Tetragonal KFeAs from first principles

The starting structure is a guess, made by putting other elements into another crystal's structure, and relaxing or resizing it with learned potentials.

PBEsol: plane-wave DFT (Quantum ESPRESSO), gave the structure
MACE-MPA-0: machine-learned potential, relaxed for itself
r2SCAN: meta-GGA DFT (GPAW), at the PBEsol geometry
SCAN+rVV10: meta-GGA DFT (VASP), at the PBEsol geometry

Computing times, on virtual CPUs of a shared Intel Xeon server
Method | k-points | One run
PBEsol (Quantum ESPRESSO) | 9×9×4 | 3.4 min on 8 CPUs
r2SCAN (GPAW) | 9×9×4 | not given
SCAN+rVV10 (VASP) | 9×9×4 | not given
MACE-MPA-0 | n/a | under 1 s on 1 CPU
PBEsol+DMFT (w2dynamics) | 10×10×4 | not given
One run is the wall time to compute the 6-atom cell from scratch, at fixed geometry with those k-points, plus any analysis of its bands, orbitals and charges, which differs between methods. DMFT's k-points and times are for primitive cells, which can have fewer atoms, and one run covers its bands and all the iterations of its loop.

SCAN+rVV10 is the meta-GGA SCAN with nonlocal correlation for dispersion forces. The density of states is a broadened average over interpolated bands, and can be 20% or more from the value at the Fermi level itself. Bulk KFeAs was computed with parallel spins. At its relaxed geometry under PBEsol, the lower of two antiparallel starts ends within 15 meV per magnetic atom, so the true order is left open.

The crystal is tetragonal, P4/nmm (No. 129, origin choice 1), with a = 3.845 Å, c = 10.300 Å. Its sites are K 2c (1/2, 0, 0.2931); Fe 2a (0, 0, 0); As 2c (0, 1/2, 0.1228).

Formation energy (eV/atom): PBEsol gives −0.254, MACE-MPA-0 gives −0.237
Spin moment per atom (μB): PBEsol gives 0.05, r2SCAN gives 0.67, SCAN+rVV10 gives 0.63
Volume per atom (Å³): PBEsol gives 25.37, MACE-MPA-0 gives 27.32
Bulk modulus (GPa): MACE-MPA-0 gives 18
Density of states at E_F (states/eV per atom): PBEsol gives 0.85, r2SCAN gives 0.59, SCAN+rVV10 gives 0.60
Shear modulus (GPa): MACE-MPA-0 gives 9
Highest phonon at Γ (cm⁻¹): MACE-MPA-0 gives 239

It has no band gap in PBEsol, and the states at the Fermi level are mainly Fe d. OFR2 in the program VASP has no result, as it failed a test of convergence. Dynamical mean-field theory (PBEsol+DMFT in w2dynamics; U = 6.6 eV and J = 0.82 eV on Fe d; a static U of 2 eV on As p) describes the paramagnet at 600 K. Such results depend on U and J, and some true Mott insulators stay metals. The paramagnet is a Fermi liquid. It has a mass enhancement of 1.7 and no large unscreened d moment.

At 0 K, PBEsol in the program VASP finds no imaginary vibration at the zone centre.